Relaxed structures: ZrCo2Ga

Biaxial strain was applied to ZrCo2Ga in the (001) plane. Positive strain is tensile. The atoms and the rest of the lattice relaxed, so that the only stress is the imposed one.

ZrCo2Ga (Fm-3m), spin-polarized, relaxed in LDA (GPAW):
{"group": "Fm-3m", "cell": {"a": 5.921}, "sites": [["Co", "8c", 0.25, 0.25, 0.25], ["Ga", "4b", 0, 0, 0.5], ["Zr", "4a", 0, 0, 0]]}

ZrCo2Ga (Fm-3m), spin-polarized, relaxed in rMS-RPBEl (VASP):
{"group": "Fm-3m", "cell": {"a": 6.034}, "sites": [["Co", "8c", 0.25, 0.25, 0.25], ["Ga", "4b", 0, 0, 0.5], ["Zr", "4a", 0, 0, 0]]}

ZrCo2Ga (Fm-3m), -2% biaxial strain in the (001) plane, spin-polarized, relaxed in PBEsol (VASP):
{"group": "I4/mmm", "cell": {"a": 4.142, "c": 6.125}, "sites": [["Co", "4d", 0, 0.5, 0.25], ["Ga", "2b", 0, 0, 0.5], ["Zr", "2a", 0, 0, 0]]}

ZrCo2Ga (Fm-3m), -2% biaxial strain in the (001) plane, spin-polarized, relaxed in LDA (GPAW) (doubtful):
{"group": "I4/mmm", "cell": {"a": 4.103, "c": 6.16}, "sites": [["Co", "4d", 0, 0.5, 0.25], ["Ga", "2b", 0, 0, 0.5], ["Zr", "2a", 0, 0, 0]]}

ZrCo2Ga (Fm-3m), -2% biaxial strain in the (001) plane, spin-polarized, relaxed in rMS-RPBEl (VASP):
{"group": "I4/mmm", "cell": {"a": 4.181, "c": 6.166}, "sites": [["Co", "4d", 0, 0.5, 0.25], ["Ga", "2b", 0, 0, 0.5], ["Zr", "2a", 0, 0, 0]]}

ZrCo2Ga (Fm-3m), -2% biaxial strain in the (001) plane, spin-polarized, relaxed in r2SCAN (GPAW):
{"group": "I4/mmm", "cell": {"a": 4.18, "c": 6.168}, "sites": [["Co", "4d", 0, 0.5, 0.25], ["Ga", "2b", 0, 0, 0.5], ["Zr", "2a", 0, 0, 0]]}

ZrCo2Ga (Fm-3m), -1% biaxial strain in the (001) plane, spin-polarized, relaxed in PBEsol (VASP):
{"group": "I4/mmm", "cell": {"a": 4.184, "c": 6.045}, "sites": [["Co", "4d", 0, 0.5, 0.25], ["Ga", "2b", 0, 0, 0.5], ["Zr", "2a", 0, 0, 0]]}

ZrCo2Ga (Fm-3m), -1% biaxial strain in the (001) plane, spin-polarized, relaxed in LDA (GPAW):
{"group": "I4/mmm", "cell": {"a": 4.144, "c": 6.008}, "sites": [["Co", "4d", 0, 0.5, 0.25], ["Ga", "2b", 0, 0, 0.5], ["Zr", "2a", 0, 0, 0]]}

ZrCo2Ga (Fm-3m), -1% biaxial strain in the (001) plane, spin-polarized, relaxed in rMS-RPBEl (VASP):
{"group": "I4/mmm", "cell": {"a": 4.224, "c": 6.096}, "sites": [["Co", "4d", 0, 0.5, 0.25], ["Ga", "2b", 0, 0, 0.5], ["Zr", "2a", 0, 0, 0]]}

ZrCo2Ga (Fm-3m), -1% biaxial strain in the (001) plane, spin-polarized, relaxed in r2SCAN (GPAW):
{"group": "I4/mmm", "cell": {"a": 4.223, "c": 6.098}, "sites": [["Co", "4d", 0, 0.5, 0.25], ["Ga", "2b", 0, 0, 0.5], ["Zr", "2a", 0, 0, 0]]}

ZrCo2Ga (Fm-3m), +1% biaxial strain in the (001) plane, spin-polarized, relaxed in PBEsol (VASP):
{"group": "I4/mmm", "cell": {"a": 4.269, "c": 5.914}, "sites": [["Co", "4d", 0, 0.5, 0.25], ["Ga", "2b", 0, 0, 0.5], ["Zr", "2a", 0, 0, 0]]}

ZrCo2Ga (Fm-3m), +1% biaxial strain in the (001) plane, spin-polarized, relaxed in LDA (GPAW):
{"group": "I4/mmm", "cell": {"a": 4.228, "c": 5.841}, "sites": [["Co", "4d", 0, 0.5, 0.25], ["Ga", "2b", 0, 0, 0.5], ["Zr", "2a", 0, 0, 0]]}

ZrCo2Ga (Fm-3m), +1% biaxial strain in the (001) plane, spin-polarized, relaxed in rMS-RPBEl (VASP):
{"group": "I4/mmm", "cell": {"a": 4.309, "c": 5.976}, "sites": [["Co", "4d", 0, 0.5, 0.25], ["Ga", "2b", 0, 0, 0.5], ["Zr", "2a", 0, 0, 0]]}

ZrCo2Ga (Fm-3m), +1% biaxial strain in the (001) plane, spin-polarized, relaxed in r2SCAN (GPAW):
{"group": "I4/mmm", "cell": {"a": 4.308, "c": 5.977}, "sites": [["Co", "4d", 0, 0.5, 0.25], ["Ga", "2b", 0, 0, 0.5], ["Zr", "2a", 0, 0, 0]]}

ZrCo2Ga (Fm-3m), +2% biaxial strain in the (001) plane, spin-polarized, relaxed in PBEsol (VASP):
{"group": "I4/mmm", "cell": {"a": 4.311, "c": 5.852}, "sites": [["Co", "4d", 0, 0.5, 0.25], ["Ga", "2b", 0, 0, 0.5], ["Zr", "2a", 0, 0, 0]]}

ZrCo2Ga (Fm-3m), +2% biaxial strain in the (001) plane, spin-polarized, relaxed in LDA (GPAW) (doubtful):
{"group": "I4/mmm", "cell": {"a": 4.27, "c": 5.745}, "sites": [["Co", "4d", 0, 0.5, 0.25], ["Ga", "2b", 0, 0, 0.5], ["Zr", "2a", 0, 0, 0]]}

ZrCo2Ga (Fm-3m), +2% biaxial strain in the (001) plane, spin-polarized, relaxed in rMS-RPBEl (VASP):
{"group": "I4/mmm", "cell": {"a": 4.352, "c": 5.916}, "sites": [["Co", "4d", 0, 0.5, 0.25], ["Ga", "2b", 0, 0, 0.5], ["Zr", "2a", 0, 0, 0]]}

ZrCo2Ga (Fm-3m), +2% biaxial strain in the (001) plane, spin-polarized, relaxed in r2SCAN (GPAW):
{"group": "I4/mmm", "cell": {"a": 4.351, "c": 5.923}, "sites": [["Co", "4d", 0, 0.5, 0.25], ["Ga", "2b", 0, 0, 0.5], ["Zr", "2a", 0, 0, 0]]}

ZrCo2Ga (Fm-3m), +2% biaxial strain in the (001) plane, other dimensions held, spin-polarized, relaxed in PBEsol (VASP):
{"group": "I4/mmm", "cell": {"a": 4.311, "c": 5.977}, "sites": [["Co", "4d", 0, 0.5, 0.25], ["Ga", "2b", 0, 0, 0.5], ["Zr", "2a", 0, 0, 0]]}

ZrCo2Ga (Fm-3m), +2% biaxial strain in the (001) plane, other dimensions held, spin-polarized, relaxed in LDA (GPAW):
{"group": "I4/mmm", "cell": {"a": 4.27, "c": 5.92}, "sites": [["Co", "4d", 0, 0.5, 0.25], ["Ga", "2b", 0, 0, 0.5], ["Zr", "2a", 0, 0, 0]]}

ZrCo2Ga (Fm-3m), +2% biaxial strain in the (001) plane, other dimensions held, spin-polarized, relaxed in rMS-RPBEl (VASP):
{"group": "I4/mmm", "cell": {"a": 4.352, "c": 6.034}, "sites": [["Co", "4d", 0, 0.5, 0.25], ["Ga", "2b", 0, 0, 0.5], ["Zr", "2a", 0, 0, 0]]}

ZrCo2Ga (Fm-3m), +2% biaxial strain in the (001) plane, other dimensions held, spin-polarized, relaxed in r2SCAN (GPAW):
{"group": "I4/mmm", "cell": {"a": 4.351, "c": 6.033}, "sites": [["Co", "4d", 0, 0.5, 0.25], ["Ga", "2b", 0, 0, 0.5], ["Zr", "2a", 0, 0, 0]]}
